Relaxed point defects in CdZn19Sn20N40 (P1)

Each is one defect in a periodic cell, named by the atoms that it adds and removes. Nearby atoms may have rearranged, and its site needn't be the most stable one. Unless it was free, the lattice is the bulk crystal's, which may come from another functional.

Sn in place of one N atom (CdN39Sn21Zn19, charge -1), loosely relaxed in r2SCAN:
80
Lattice="8.9385 0.0004 0.0009 -1.2625 10.4163 -0.0079 3.8389 -2.009 11.6623" pbc="T T T"
N 7.032 6.487 0.005
Sn 1.899 5.474 0.173
Sn 0.99 1.59 0.39
Sn 3.476 0.86 0.621
N 1.286 7.421 0.593
N 4.594 2.603 0.83
Sn 5.102 6.427 0.771
Sn 6.511 1.936 1.18
N 4.484 8.366 1.165
Zn 8.344 7.323 1.391
N 7.624 3.652 1.452
Zn 2.577 8.303 1.946
N 1.961 4.544 2.031
N 7.63 9.106 1.975
Zn 0.52 3.134 2.148
Zn 3.828 3.752 2.324
N 3.305 -0.226 2.434
N 5.058 5.419 2.585
Sn 5.693 9.233 2.608
N 6.43 0.796 2.926
Sn 1.295 -0.15 3.047
Sn 6.972 4.799 3.011
N 8.317 6.337 3.175
N 9.562 1.755 3.641
Sn 1.314 5.739 3.566
Zn 4.526 0.778 3.699
N 2.594 7.318 3.734
N 3.844 2.679 4.088
Zn 4.441 6.594 4.122
Zn 7.66 1.7 4.291
N 5.728 8.168 4.376
N 7.029 3.619 4.718
Zn 7.684 7.598 4.656
N 8.971 9.186 4.843
Sn 1.939 2.644 4.902
Sn 1.945 8.553 5.249
N 1.3 4.573 5.272
N 4.518 -0.289 5.435
Sn 5.099 3.574 5.452
N 4.483 5.505 5.85
Sn 6.401 -0.98 5.893
N 7.693 0.61 5.997
Zn 8.344 4.557 6.023
Zn 9.579 -0.073 6.376
N 7.689 6.459 6.383
N 1.928 1.511 6.62
Zn 2.576 5.488 6.589
Zn 3.827 0.894 6.912
N 1.933 7.382 6.965
N 5.146 2.476 7.205
Sn 5.777 6.412 7.177
Sn 7.108 1.871 7.508
N 5.134 8.327 7.621
N 8.367 3.468 7.749
Sn 8.96 7.331 7.752
N 9.575 -1.153 8.119
Sn 10.251 2.712 8.161
N 2.597 4.294 8.237
Zn 3.211 8.291 8.311
N 3.789 -0.214 8.574
Zn 4.512 3.772 8.676
N 5.831 5.3 8.919
Zn 7.697 -1.181 8.955
N 7.112 0.77 9.24
Zn 7.686 4.605 9.311
Sn 10.856 -0.27 9.48
N 8.998 6.192 9.497
Sn 5.111 0.82 9.821
Sn 10.892 5.42 9.814
N 3.259 6.972 9.846
N 10.248 1.663 9.943
N 4.45 2.745 10.395
Sn 5.152 6.503 10.477
N 6.482 8.054 10.621
Zn 8.326 1.601 10.7
Zn 8.283 7.341 11.029
N 7.674 3.527 11.068
N 10.573 -1.33 11.22
Zn 11.55 2.573 11.288
Cd 11.162 7.873 11.566

Sn in place of one N atom (CdN39Sn21Zn19, charge +2, atomic moments summing to 0.7 μB), loosely relaxed in r2SCAN:
80
Lattice="8.9385 0.0004 0.0009 -1.2625 10.4163 -0.0079 3.8389 -2.009 11.6623" pbc="T T T"
N 7.035 6.447 0.013
Sn 1.906 5.442 0.208
N 1.293 1.793 0.259
N 1.255 7.364 0.617
Sn 5.11 6.362 0.784
Sn 3.164 1.214 0.855
N 4.505 2.774 0.908
Sn 6.35 1.924 1.246
N 4.479 8.333 1.162
N 7.656 3.498 1.388
Zn 8.3 7.343 1.379
Zn 0.582 2.874 1.819
N 7.646 9.216 1.835
Zn 2.527 8.359 1.906
N 1.911 4.423 2.005
N 3.161 -0.149 2.411
Zn 3.817 3.872 2.436
N 5.136 5.406 2.602
Sn 5.721 9.236 2.553
N 6.364 0.755 2.968
Sn 7.043 4.702 2.969
Sn 1.226 -0.239 3.145
N 8.299 6.312 3.139
N 9.541 1.704 3.513
Sn 1.287 5.677 3.516
Zn 4.454 0.765 3.737
N 2.572 7.284 3.657
N 3.808 2.664 4.074
Zn 4.443 6.583 4.092
Zn 7.664 1.675 4.303
N 5.741 8.158 4.296
N 7.017 3.565 4.713
Zn 7.642 7.499 4.662
Sn 1.893 2.617 4.844
N 8.929 9.081 4.883
Sn 1.923 8.449 5.23
N 1.276 4.544 5.254
N 4.415 -0.332 5.442
Sn 5.066 3.56 5.424
Sn 5.053 9.411 5.748
N 4.464 5.495 5.812
Zn 8.323 4.53 6.003
N 7.66 0.543 6.122
Zn 9.637 -0.047 6.306
N 7.667 6.42 6.401
N 1.931 1.505 6.604
Zn 2.578 5.425 6.578
Zn 3.822 0.833 6.99
N 1.957 7.332 6.976
N 5.065 2.437 7.167
Sn 5.748 6.351 7.172
Sn 7.009 1.949 7.533
N 5.113 8.307 7.523
Sn 8.983 7.266 7.72
N 8.342 3.471 7.755
N 9.684 -1.168 8.077
Sn 10.222 2.721 8.137
Zn 7.711 -0.772 8.176
N 2.592 4.284 8.275
Zn 3.234 8.228 8.307
Zn 4.457 3.619 8.702
N 3.873 -0.273 8.761
N 5.774 5.139 8.858
N 7.062 0.789 9.285
Zn 7.674 4.601 9.321
Sn 10.881 -0.236 9.479
N 9.038 6.169 9.497
N 10.219 1.653 9.923
Sn 10.961 5.431 9.858
N 3.285 7.04 9.957
Sn 5.144 0.706 10.067
Sn 5.165 6.316 10.448
Sn 6.845 8.476 10.384
N 4.46 2.605 10.479
Zn 8.327 1.644 10.704
N 7.658 3.541 11.069
Zn 8.928 7.151 11.183
N 10.634 -1.328 11.258
Zn 11.52 2.529 11.287
Cd 2.653 8.376 11.614

Sn in place of one N atom (CdN39Sn21Zn19, charge +4, atomic moments summing to 0.7 μB), loosely relaxed in r2SCAN:
80
Lattice="8.9385 0.0004 0.0009 -1.2625 10.4163 -0.0079 3.8389 -2.009 11.6623" pbc="T T T"
Sn 1.828 5.468 0.121
N 1.433 1.717 0.206
Sn 3.296 0.858 0.529
N 1.284 7.389 0.577
Sn 5.148 6.489 0.732
N 4.463 8.375 1.129
Sn 6.304 1.922 1.168
N 7.656 3.487 1.318
Zn 8.283 7.393 1.278
Zn 0.597 2.754 1.705
N 7.664 9.229 1.781
Sn 3.939 3.765 1.861
N 1.864 4.391 1.942
Zn 2.583 8.292 1.902
N 3.21 -0.227 2.327
Sn 5.742 9.306 2.468
N 5.13 5.421 2.575
N 6.351 0.81 2.91
Sn 7.042 4.664 2.907
Sn 1.284 -0.285 3.076
N 8.185 6.357 3.053
N 9.571 1.655 3.412
Sn 1.113 5.718 3.39
Zn 4.469 0.673 3.653
N 2.599 7.152 3.681
N 3.811 2.858 4.019
Zn 4.626 6.81 3.986
Zn 7.706 1.642 4.219
N 5.821 8.278 4.27
Zn 3.301 4.88 4.416
N 7.144 3.561 4.654
Zn 7.675 7.541 4.66
Sn 1.844 2.501 4.804
N 8.994 9.078 4.849
N 1.38 4.539 5.16
Sn 1.975 8.448 5.225
N 4.485 -0.333 5.405
Sn 5.28 3.413 5.485
Sn 6.413 -0.971 5.833
N 4.556 5.388 5.825
N 7.732 0.594 5.96
Zn 8.372 4.525 5.998
Zn 9.598 -0.13 6.364
N 7.703 6.401 6.373
N 1.965 1.471 6.571
Zn 2.575 5.5 6.759
Zn 3.842 0.785 6.985
N 1.953 7.36 6.98
N 5.158 2.364 7.218
Sn 5.779 6.388 7.151
Sn 7.114 1.76 7.53
N 5.131 8.297 7.543
N 8.38 3.386 7.73
Sn 8.965 7.334 7.726
N 9.571 -1.172 8.108
Sn 10.317 2.727 8.093
N 2.623 4.318 8.328
Zn 3.243 8.256 8.304
N 3.839 -0.275 8.741
Zn 4.509 3.644 8.685
Zn 7.689 -1.252 8.899
N 5.806 5.221 8.891
Zn 7.718 4.749 9.002
N 7.07 0.664 9.283
Sn 10.832 -0.286 9.463
N 8.973 6.21 9.507
N 10.245 1.653 9.866
Sn 10.895 5.524 9.869
N 3.267 7.075 9.946
Sn 5.141 0.656 10.042
Zn 8.342 1.764 10.302
N 4.453 2.572 10.417
Sn 5.151 6.447 10.441
N 6.4 8.051 10.592
Zn 8.272 7.419 11.014
Zn 11.51 2.532 11.22
N 10.645 -1.295 11.259
N 7.694 3.124 11.53
N 10.881 4.43 11.626
Cd 2.568 8.415 11.573

Sn in place of one Cd atom (N40Sn21Zn19, charge +2), loosely relaxed in r2SCAN:
80
Lattice="8.9385 0.0004 0.0009 -1.2625 10.4163 -0.0079 3.8389 -2.009 11.6623" pbc="T T T"
N 7.033 6.496 0.017
N 1.286 1.608 0.197
Sn 1.918 5.5 0.194
Sn 3.251 0.938 0.609
N 1.283 7.439 0.599
N 4.469 2.576 0.772
Sn 5.101 6.433 0.774
N 4.473 8.383 1.145
Sn 6.376 1.938 1.222
N 7.687 3.507 1.369
Zn 8.328 7.35 1.358
N 7.662 9.33 1.741
Zn 0.637 2.851 1.788
Zn 2.573 8.333 1.948
N 1.929 4.416 1.962
Zn 3.831 3.764 2.346
N 3.199 -0.169 2.353
N 5.12 5.362 2.547
Sn 5.69 9.254 2.551
N 6.384 0.785 2.938
Sn 7.05 4.723 2.946
N 8.324 6.335 3.11
Sn 1.294 -0.2 3.154
N 9.571 1.725 3.492
Sn 1.307 5.654 3.514
Zn 4.478 0.754 3.724
N 2.588 7.261 3.687
N 3.833 2.657 4.072
Zn 4.477 6.565 4.08
Zn 7.676 1.697 4.289
N 5.771 8.179 4.299
N 7.034 3.596 4.687
Zn 7.678 7.513 4.659
Sn 1.913 2.617 4.858
N 8.958 9.117 4.882
N 1.281 4.544 5.267
Sn 1.957 8.464 5.253
Sn 5.101 3.546 5.439
N 4.483 -0.334 5.459
N 4.468 5.485 5.82
Sn 6.409 -0.996 5.855
N 7.687 0.61 6.025
Zn 8.317 4.52 6.027
Zn 9.57 -0.076 6.408
N 7.67 6.428 6.394
N 1.929 1.52 6.63
Zn 2.573 5.459 6.594
Zn 3.835 0.865 6.983
N 1.93 7.36 7.014
N 5.117 2.465 7.223
Sn 5.749 6.377 7.161
Sn 7.06 1.834 7.574
N 5.118 8.304 7.601
N 8.323 3.45 7.781
Sn 8.934 7.319 7.75
N 9.552 -1.166 8.158
Sn 10.242 2.773 8.155
N 2.594 4.375 8.344
Zn 3.217 8.29 8.293
Zn 4.486 3.694 8.732
N 3.828 -0.248 8.771
Zn 7.656 -1.188 8.934
N 5.766 5.297 8.942
N 7.045 0.721 9.342
Zn 7.669 4.624 9.319
Sn 10.817 -0.228 9.458
N 8.955 6.252 9.539
N 10.224 1.68 9.934
Sn 10.855 5.533 9.896
Sn 5.115 0.727 10.045
N 3.219 7.185 10.108
N 4.467 2.624 10.499
Sn 5.197 6.503 10.496
Zn 8.317 1.651 10.679
N 6.415 8.152 10.683
N 7.67 3.551 11.068
Zn 8.28 7.419 11.057
N 10.853 -1.327 11.289
Zn 11.515 2.574 11.281
Sn 12.769 -2.006 11.645

Sn in place of one Zn atom (CdN40Sn21Zn18, charge +2), loosely relaxed in r2SCAN:
80
Lattice="8.9385 0.0004 0.0009 -1.2625 10.4163 -0.0079 3.8389 -2.009 11.6623" pbc="T T T"
N 7.033 6.487 0.017
N 1.36 1.739 0.229
Sn 1.916 5.498 0.21
N 1.286 7.435 0.608
Sn 3.214 0.994 0.66
N 4.48 2.598 0.794
Sn 5.107 6.44 0.779
N 4.457 8.379 1.148
Sn 6.387 1.914 1.209
N 7.686 3.503 1.367
Zn 8.317 7.359 1.38
Zn 0.641 2.847 1.781
Zn 2.569 8.346 1.944
N 7.662 9.214 1.865
N 1.93 4.436 1.982
Zn 3.828 3.777 2.342
N 3.187 -0.166 2.358
Sn 5.719 9.247 2.532
N 5.12 5.368 2.555
Sn 7.048 4.711 2.936
N 6.378 0.774 2.951
Sn 1.258 -0.219 3.135
N 8.319 6.313 3.131
N 9.563 1.723 3.499
Sn 1.303 5.663 3.522
Zn 4.468 0.761 3.703
N 2.581 7.273 3.686
N 3.821 2.661 4.066
Zn 4.463 6.576 4.068
Zn 7.674 1.699 4.271
N 5.747 8.169 4.307
Zn 7.669 7.529 4.635
N 7.023 3.593 4.696
Sn 1.903 2.618 4.847
N 8.956 9.121 4.897
Sn 1.946 8.48 5.235
N 1.287 4.548 5.273
Sn 5.082 3.556 5.418
N 4.465 -0.315 5.46
Sn 6.386 -0.963 5.781
N 4.457 5.497 5.818
Zn 8.324 4.525 6.003
N 7.691 0.601 6.053
Zn 9.602 -0.047 6.362
N 7.672 6.441 6.385
N 1.93 1.525 6.623
Zn 2.569 5.453 6.603
Zn 3.828 0.874 6.991
N 1.941 7.377 6.992
N 5.1 2.482 7.21
Sn 5.762 6.331 7.151
Sn 7.043 1.897 7.523
N 5.133 8.316 7.569
Sn 8.972 7.266 7.736
N 8.326 3.465 7.772
Sn 10.243 2.774 8.147
N 9.589 -1.162 8.153
N 2.579 4.366 8.333
Zn 3.178 8.269 8.33
Zn 4.47 3.71 8.723
N 3.849 -0.228 8.755
Sn 7.674 -1.185 8.924
N 5.799 5.288 8.935
N 7.038 0.743 9.316
Zn 7.681 4.625 9.33
Sn 10.869 -0.222 9.533
N 8.958 6.245 9.535
N 10.217 1.687 9.917
Sn 10.88 5.543 9.904
N 3.264 7.108 9.971
Sn 5.078 0.739 10.111
N 4.47 2.657 10.482
Sn 5.128 6.455 10.494
Zn 8.354 1.682 10.734
N 6.373 8.148 10.685
N 7.668 3.552 11.071
Zn 8.328 7.419 11.081
N 10.686 -1.304 11.265
Zn 11.51 2.58 11.288
Cd 11.501 8.386 11.652

Zn in place of one Sn atom (Cd2N80Sn39Zn39, charge -2), relaxed in r2SCAN:
160
Lattice="-5.0996 -2.0094 11.6614 7.676 10.4167 -0.007 -10.201 10.4159 -0.0088" pbc="T T T"
N -1.906 6.48 0.014
N -3.167 16.912 0
Sn 1.92 5.496 0.201
N -8.828 12.159 0.236
N 0.106 12.176 0.214
Sn 0.639 15.917 0.182
N 1.284 7.432 0.592
Sn -6.958 11.388 0.613
Sn 1.965 11.392 0.587
N 0.021 17.852 0.593
Sn -3.839 6.435 0.769
N -5.725 13.024 0.795
N 3.216 13.018 0.794
Sn -5.087 16.855 0.773
Sn -2.555 1.918 1.198
N -4.471 8.372 1.164
N 4.469 8.382 1.156
Sn -3.819 12.346 1.198
N -1.248 3.505 1.374
Zn -0.614 7.365 1.372
N -2.528 13.94 1.377
Zn -1.884 17.776 1.371
Zn 0.663 2.843 1.793
Zn -0.63 13.273 1.758
Zn -6.378 8.348 1.949
Zn 2.57 8.345 1.94
N -1.271 9.22 1.865
N -2.532 19.643 1.869
N 1.937 4.448 1.982
N 0.668 14.867 1.976
N 1.932 10.258 2.338
Zn 2.555 14.184 2.334
N -6.999 10.251 2.353
Zn -6.352 14.172 2.402
N -5.081 15.8 2.537
N -3.818 5.37 2.557
Sn 5.722 9.248 2.552
Sn -3.218 9.256 2.55
Sn -1.889 4.712 2.94
N -3.814 11.194 2.928
N 5.121 11.2 2.933
Sn -3.188 15.093 3.01
N -0.613 6.313 3.131
Sn -8.919 10.213 3.137
Sn 0.01 10.203 3.13
N -1.897 16.724 3.118
Sn -7.654 5.661 3.53
Sn 1.316 5.656 3.534
N -9.562 12.149 3.507
N -0.632 12.138 3.48
N -6.363 7.265 3.702
N 2.581 7.276 3.686
Zn -5.715 11.236 3.731
Zn 3.215 11.165 3.697
Zn -4.474 6.574 4.089
N -6.335 13.088 4.074
N 2.564 13.075 4.07
Zn -5.724 16.941 4.115
Zn -1.246 1.69 4.281
N -3.185 8.17 4.319
Zn -2.559 12.155 4.286
N -4.45 18.592 4.306
Zn -2.533 17.93 4.646
N -1.912 3.592 4.688
Zn -1.266 7.52 4.654
N -3.178 13.996 4.721
Sn -8.208 13.037 4.84
Sn 0.633 13.028 4.841
N -8.917 9.121 4.899
N 0.03 9.122 4.898
N -7.647 4.542 5.279
N 1.279 4.535 5.275
Sn -6.986 8.485 5.262
Sn 1.961 8.468 5.26
Sn -3.842 3.544 5.437
Zn -5.105 13.955 5.443
N -5.714 10.087 5.455
N 3.226 10.089 5.452
N -4.47 5.482 5.831
Sn -3.791 9.436 5.845
N -5.739 15.877 5.799
Sn -12.728 9.402 5.857
Zn -0.609 4.512 6.023
N -11.459 11.024 6.016
N -2.504 11.028 6.018
Zn -1.929 14.912 5.993
N -1.264 6.425 6.399
Zn -9.56 10.342 6.405
Zn -0.633 10.34 6.405
N -2.53 16.843 6.389
Zn -6.373 5.455 6.609
N -8.277 11.928 6.613
N 0.673 11.935 6.614
Zn -7.569 15.851 6.572
N -7.015 7.357 7.006
N 1.932 7.356 7.004
Zn -6.336 11.33 6.983
Zn 2.573 11.269 6.993
Sn -4.479 16.74 7.119
N -3.818 2.464 7.214
Sn -3.185 6.378 7.175
N -5.108 12.888 7.212
Sn -3.203 12.287 7.528
Sn -1.877 1.828 7.579
N -12.729 8.294 7.601
N -3.806 8.31 7.591
N -0.613 3.44 7.775
Sn -8.953 7.313 7.756
Sn 0.011 7.315 7.757
N -1.876 13.859 7.771
N -0.637 9.249 8.142
N -9.579 9.252 8.146
Sn -8.887 13.175 8.138
Sn 0.029 13.174 8.144
N -6.354 4.347 8.34
Zn -5.721 8.283 8.317
Zn 3.24 8.264 8.315
N -7.623 14.774 8.328
Zn -4.455 3.689 8.732
Zn -5.703 14.102 8.671
N -6.377 10.175 8.756
N 2.572 10.179 8.757
N -3.143 5.277 8.937
Zn -11.47 9.211 8.94
Zn -2.532 9.239 8.934
N -4.4 15.701 8.93
Zn -1.25 4.622 9.32
N -12.089 11.14 9.327
N -3.141 11.149 9.307
Zn -2.525 15.039 9.306
N -8.918 6.246 9.549
N 0.021 6.247 9.544
Sn -8.32 10.17 9.492
Sn 0.622 10.161 9.49
N -7.65 1.677 9.926
Sn -6.998 5.549 9.894
N -8.922 12.101 9.917
Sn -8.252 15.966 9.879
N -5.67 7.1 9.975
Sn -5.074 11.143 10.043
N -6.93 17.522 9.971
Sn -3.813 0.698 10.087
N -4.463 2.626 10.487
Sn -12.707 6.498 10.476
Sn -3.771 6.504 10.48
N -5.743 13.052 10.48
N -11.486 8.146 10.698
N -2.545 8.146 10.685
Zn -10.819 12.055 10.693
Zn -1.889 12.051 10.669
N -1.263 3.554 11.071
Zn -0.652 7.447 11.071
Zn -9.593 7.452 11.075
N -2.534 13.958 11.066
Zn -6.356 2.565 11.274
N -8.442 9.12 11.266
N 0.503 9.117 11.262
Zn -7.628 12.988 11.282
Cd -6.367 8.41 11.636
Cd -7.625 18.809 11.639
